Relaxed structures: P42/mnm FeGa3(001) on Pna21 ZnCl2(010)

1 cell of FeGa3(001) on 1 of ZnCl2(010), with [010] along [001]; the film is strained by +3.2% and −1.8% in the plane and −0.4% along its normal. The learned potential PET-MAD placed the film on the substrate, for up to three pairs of terminations. DFT then relaxed up to 6 Å on each side of the interface, with the rest of the substrate held and the rest of the film rigid, and the same atoms of each slab alone.

The interface (20 Cl, 14 Fe, 42 Ga and 10 Zn atoms), relaxed in r2SCAN+rVV10:
86
Lattice="6.0558 0 0 0 6.3673 0 0 0 56" pbc="T T F"
Cl 0.786 3.21 7.519
Cl 3.706 5.823 8.041
Zn 2.578 3.917 8.358
Cl 3.825 2.721 9.827
Cl 0.764 0.401 9.901
Zn 3.042 0.617 9.896
Cl 0.75 3.685 11.845
Zn 0.004 5.832 11.822
Cl 3.786 5.943 11.787
Cl 0.754 0.51 13.698
Zn 6.044 2.644 13.718
Cl 3.771 2.719 13.705
Cl 0.743 3.648 15.61
Zn 3.016 3.723 15.597
Cl 3.781 5.857 15.617
Cl 0.743 0.464 17.47
Zn 3.016 0.539 17.483
Cl 3.781 2.673 17.463
Cl 0.754 3.694 19.383
Zn 6.044 5.828 19.362
Cl 3.771 5.903 19.376
Cl 0.754 0.513 21.225
Zn 6.007 2.625 21.215
Cl 3.74 2.704 21.232
Cl 0.708 3.726 23.06
Zn 3.016 3.827 23.056
Cl 3.869 5.856 23.363
Cl 1.033 0.43 24.859
Cl 3.436 2.648 24.984
Zn 3.524 6.212 25.765
Ga 1.237 2.606 26.132
Ga 5.978 5.35 26.357
Ga 5.178 1.596 27.777
Fe 0.33 3.652 27.828
Ga 2.379 4.734 27.812
Fe 4.392 5.794 27.884
Ga 4.428 3.745 29.28
Ga 0.232 5.771 29.34
Ga 3.254 0.597 29.529
Ga 1.433 2.545 29.548
Ga 5.384 1.577 31.045
Fe 1.408 0.553 31.054
Fe 3.309 2.584 31.051
Ga 2.371 4.756 31.052
Ga 3.29 0.587 32.583
Ga 1.425 2.56 32.57
Ga 4.466 3.753 32.747
Ga 0.258 5.739 32.74
Ga 5.402 1.559 34.272
Fe 0.276 3.732 34.272
Ga 2.364 4.745 34.267
Fe 4.449 5.765 34.268
Ga 4.467 3.757 35.798
Ga 0.269 5.736 35.792
Ga 3.296 0.585 35.957
Ga 1.43 2.555 35.97
Fe 1.419 0.553 37.486
Ga 5.389 1.567 37.487
Fe 3.308 2.58 37.488
Ga 2.372 4.755 37.491
Ga 3.29 0.587 39.017
Ga 1.425 2.56 39.004
Ga 4.466 3.753 39.181
Ga 0.258 5.739 39.174
Ga 5.402 1.559 40.706
Fe 0.276 3.732 40.706
Ga 2.364 4.745 40.701
Fe 4.449 5.765 40.702
Ga 4.467 3.757 42.232
Ga 0.269 5.736 42.226
Ga 3.296 0.585 42.391
Ga 1.43 2.555 42.404
Fe 1.426 0.556 43.922
Fe 3.297 2.571 43.913
Ga 2.374 4.746 43.947
Ga 5.385 1.56 43.951
Ga 3.302 0.559 45.47
Ga 1.413 2.538 45.484
Ga 4.46 3.735 45.603
Ga 0.317 5.736 45.606
Fe 0.228 3.796 47.064
Fe 4.464 5.77 47.15
Ga 5.411 1.621 47.337
Ga 2.511 4.251 47.344
Ga 2.723 0.299 48.346
Ga 0.347 5.705 48.497

The strained slab of P42/mnm FeGa3(001) alone (14 Fe and 42 Ga atoms), relaxed in r2SCAN+rVV10:
56
Lattice="6.0558 0 0 0 6.3673 0 0 0 35.84" pbc="T T F"
Ga 0.319 5.868 6.93
Ga 1.168 1.953 6.978
Ga 2.443 4.677 8.031
Ga 4.926 1.615 8.143
Fe 0.263 3.763 8.158
Fe 4.534 5.666 8.369
Ga 4.407 3.702 9.697
Ga 0.269 5.788 9.826
Ga 3.241 0.525 9.909
Ga 1.414 2.559 9.897
Ga 5.376 1.583 11.441
Fe 1.412 0.559 11.469
Fe 3.29 2.571 11.45
Ga 2.384 4.751 11.457
Ga 3.285 0.588 12.99
Ga 1.42 2.561 12.977
Ga 0.253 5.74 13.147
Ga 4.462 3.754 13.153
Ga 5.397 1.56 14.679
Fe 0.271 3.733 14.679
Ga 2.36 4.746 14.674
Fe 4.444 5.767 14.675
Ga 4.462 3.758 16.205
Ga 0.264 5.737 16.199
Ga 3.291 0.587 16.364
Ga 1.425 2.557 16.377
Fe 1.414 0.555 17.892
Ga 5.384 1.569 17.894
Fe 3.303 2.581 17.895
Ga 2.367 4.757 17.898
Ga 3.285 0.588 19.424
Ga 1.42 2.561 19.411
Ga 4.462 3.754 19.588
Ga 0.253 5.74 19.581
Ga 5.397 1.56 21.113
Fe 0.271 3.733 21.113
Ga 2.36 4.746 21.108
Fe 4.444 5.767 21.109
Ga 4.462 3.758 22.639
Ga 0.264 5.737 22.633
Ga 3.291 0.587 22.798
Ga 1.425 2.557 22.811
Fe 1.421 0.557 24.328
Fe 3.292 2.572 24.32
Ga 5.38 1.561 24.358
Ga 2.369 4.747 24.354
Ga 3.297 0.56 25.877
Ga 1.408 2.539 25.891
Ga 4.456 3.737 26.009
Ga 0.312 5.738 26.013
Fe 0.223 3.797 27.471
Fe 4.459 5.771 27.557
Ga 5.406 1.623 27.743
Ga 2.506 4.253 27.751
Ga 2.718 0.3 28.753
Ga 0.342 5.707 28.904

The interface (20 Cl, 14 Fe, 42 Ga and 10 Zn atoms), relaxed in r2SCAN+rVV10:
86
Lattice="6.0558 0 0 0 6.3673 0 0 0 56" pbc="T T F"
Cl 3.925 2.832 7.527
Cl 0.866 0.463 7.767
Zn 2.947 1.141 8.294
Zn 0.008 5.844 9.629
Cl 3.795 5.902 9.633
Cl 0.779 3.71 9.725
Cl 0.765 0.525 11.517
Zn 0.001 2.659 11.58
Cl 3.779 2.723 11.576
Cl 0.743 3.648 13.484
Zn 3.016 3.723 13.471
Cl 3.781 5.857 13.491
Cl 0.743 0.464 15.344
Cl 3.781 2.673 15.337
Zn 3.016 0.539 15.357
Zn 6.044 5.828 17.236
Cl 3.771 5.903 17.25
Cl 0.754 3.694 17.257
Cl 0.754 0.51 19.102
Zn 6.044 2.644 19.123
Cl 3.771 2.719 19.109
Cl 3.774 5.91 20.915
Cl 0.729 3.658 21.016
Zn 2.993 3.787 20.953
Zn 2.989 0.594 22.744
Cl 3.765 2.732 22.821
Cl 0.879 0.381 23.325
Cl 4.088 5.939 24.547
Cl 0.457 3.665 24.854
Zn 0.8 5.936 25.789
Ga 4.739 3.25 26.165
Ga 3.079 0.838 26.254
Ga 2.522 4.452 27.733
Ga 5.671 1.206 27.799
Fe 3.648 2.374 27.82
Fe 1.651 0.224 27.869
Ga 1.671 2.289 29.249
Ga 3.545 0.253 29.323
Ga 4.747 3.476 29.546
Ga 0.532 5.412 29.523
Ga 5.688 1.264 31.036
Fe 0.569 3.437 31.036
Ga 2.645 4.444 31.035
Fe 4.724 5.47 31.04
Ga 4.74 3.462 32.557
Ga 0.549 5.435 32.57
Ga 3.573 0.283 32.726
Ga 1.726 2.269 32.733
Fe 1.709 0.257 34.254
Ga 5.679 1.277 34.253
Fe 3.591 2.29 34.259
Ga 2.661 4.464 34.258
Ga 3.584 0.286 35.779
Ga 1.726 2.265 35.785
Ga 0.555 5.437 35.944
Ga 4.745 3.467 35.956
Ga 5.687 1.267 37.477
Fe 0.567 3.442 37.474
Ga 2.648 4.455 37.474
Fe 4.734 5.469 37.472
Ga 4.74 3.462 38.991
Ga 0.549 5.435 39.004
Ga 3.573 0.283 39.16
Ga 1.726 2.269 39.167
Fe 1.709 0.257 40.688
Ga 5.679 1.277 40.688
Fe 3.591 2.29 40.693
Ga 2.661 4.464 40.693
Ga 3.584 0.286 42.213
Ga 1.726 2.265 42.219
Ga 4.745 3.467 42.391
Ga 0.555 5.437 42.378
Ga 5.689 1.276 43.933
Fe 0.556 3.452 43.899
Ga 2.644 4.462 43.938
Fe 4.741 5.466 43.908
Ga 4.728 3.484 45.47
Ga 0.562 5.463 45.457
Ga 3.632 0.286 45.593
Ga 1.72 2.287 45.589
Fe 1.723 0.253 47.137
Fe 3.543 2.226 47.051
Ga 5.826 1.771 47.33
Ga 2.67 4.401 47.323
Ga 6.038 5.723 48.332
Ga 3.662 0.317 48.484

The interface (20 Cl, 14 Fe, 42 Ga and 10 Zn atoms), relaxed in r2SCAN+rVV10:
86
Lattice="6.0558 0 0 0 6.3673 0 0 0 56" pbc="T T F"
Cl 0.786 3.21 7.439
Cl 3.706 5.823 7.962
Zn 2.578 3.917 8.279
Cl 3.825 2.721 9.747
Cl 0.764 0.401 9.822
Zn 3.042 0.617 9.816
Zn 0.004 5.832 11.742
Cl 3.786 5.943 11.708
Cl 0.75 3.685 11.765
Cl 0.754 0.51 13.618
Zn 6.044 2.644 13.639
Cl 3.771 2.719 13.625
Cl 0.743 3.648 15.531
Zn 3.016 3.723 15.518
Cl 3.781 5.857 15.538
Cl 0.743 0.464 17.391
Zn 3.016 0.539 17.404
Cl 3.781 2.673 17.384
Cl 0.754 3.694 19.303
Zn 6.044 5.828 19.283
Cl 3.771 5.903 19.296
Cl 3.766 2.776 21.097
Cl 0.738 0.502 21.158
Zn 6.031 2.631 21.161
Cl 0.747 3.668 23.04
Zn 3.018 3.74 23.008
Cl 3.912 5.701 23.562
Cl 3.775 2.393 24.686
Cl 0.761 0.349 24.772
Zn 4.646 5.886 25.847
Ga 2.13 1.536 26.257
Ga 0.501 3.431 26.596
Ga 4.298 2.479 27.834
Ga 1.3 5.709 27.806
Fe 3.423 0.278 27.911
Fe 5.213 4.714 27.938
Ga 5.294 0.351 29.397
Ga 3.302 4.629 29.36
Ga 2.227 1.478 29.603
Ga 0.335 3.501 29.625
Fe 0.338 1.485 31.126
Ga 4.305 2.497 31.12
Fe 2.216 3.495 31.127
Ga 1.299 5.679 31.131
Ga 0.343 3.485 32.644
Ga 2.208 1.512 32.657
Ga 5.232 0.297 32.814
Ga 3.385 4.678 32.821
Fe 3.368 0.323 34.342
Ga 4.321 2.484 34.346
Fe 5.25 4.657 34.346
Ga 1.283 5.67 34.341
Ga 5.244 0.294 35.866
Ga 3.385 4.682 35.872
Ga 2.214 1.51 36.031
Ga 0.348 3.481 36.044
Fe 0.337 1.478 37.559
Ga 4.307 2.492 37.562
Fe 2.226 3.505 37.562
Ga 1.29 5.681 37.565
Ga 2.208 1.512 39.092
Ga 0.343 3.485 39.078
Ga 5.232 0.297 39.248
Ga 3.385 4.678 39.255
Fe 3.368 0.323 40.776
Ga 4.321 2.484 40.78
Fe 5.25 4.657 40.781
Ga 1.283 5.67 40.775
Ga 5.244 0.294 42.3
Ga 3.385 4.682 42.307
Ga 2.214 1.51 42.465
Ga 0.348 3.481 42.478
Fe 0.348 1.483 43.997
Ga 4.308 2.491 44.021
Fe 2.215 3.501 43.996
Ga 1.281 5.676 43.994
Ga 2.222 1.473 45.542
Ga 0.339 3.508 45.541
Ga 5.322 0.332 45.727
Ga 3.304 4.646 45.72
Fe 3.444 0.243 47.188
Fe 5.177 4.729 47.191
Ga 4.309 2.486 47.343
Ga 1.284 5.667 47.441
Ga 2.124 1.581 48.551
Ga 0.431 3.395 48.56

The strained slab of P42/mnm FeGa3(001) alone (14 Fe and 42 Ga atoms), relaxed in r2SCAN+rVV10:
56
Lattice="6.0558 0 0 0 6.3673 0 0 0 35.84" pbc="T T F"
Ga 2.118 1.577 6.964
Ga 0.472 3.411 6.962
Ga 1.297 5.676 8.01
Ga 4.324 2.494 8.084
Fe 3.475 0.238 8.292
Fe 5.172 4.751 8.293
Ga 5.369 0.38 9.71
Ga 3.28 4.609 9.711
Ga 2.243 1.485 9.95
Ga 0.35 3.505 9.949
Fe 0.36 1.487 11.482
Ga 4.323 2.492 11.473
Fe 2.232 3.502 11.482
Ga 1.301 5.681 11.498
Ga 2.225 1.514 13.014
Ga 0.359 3.487 13.001
Ga 5.249 0.299 13.171
Ga 3.401 4.68 13.178
Fe 3.384 0.325 14.699
Ga 4.337 2.486 14.703
Fe 5.267 4.659 14.703
Ga 1.299 5.672 14.698
Ga 5.26 0.296 16.223
Ga 3.402 4.684 16.229
Ga 2.231 1.513 16.388
Ga 0.364 3.483 16.401
Fe 0.353 1.481 17.916
Ga 4.324 2.494 17.918
Fe 2.242 3.507 17.919
Ga 1.307 5.683 17.922
Ga 2.225 1.514 19.448
Ga 0.359 3.487 19.435
Ga 5.249 0.299 19.605
Ga 3.401 4.68 19.612
Fe 3.384 0.325 21.133
Ga 4.337 2.486 21.137
Fe 5.267 4.659 21.137
Ga 1.299 5.672 21.132
Ga 5.26 0.296 22.657
Ga 3.402 4.684 22.663
Ga 2.231 1.513 22.822
Ga 0.364 3.483 22.835
Fe 0.365 1.485 24.354
Ga 4.325 2.493 24.378
Fe 2.231 3.503 24.353
Ga 1.298 5.678 24.351
Ga 2.239 1.475 25.899
Ga 0.355 3.51 25.898
Ga 5.339 0.334 26.084
Ga 3.321 4.648 26.077
Fe 3.461 0.246 27.545
Fe 5.194 4.731 27.548
Ga 4.326 2.488 27.7
Ga 1.3 5.669 27.798
Ga 2.14 1.583 28.908
Ga 0.447 3.397 28.917
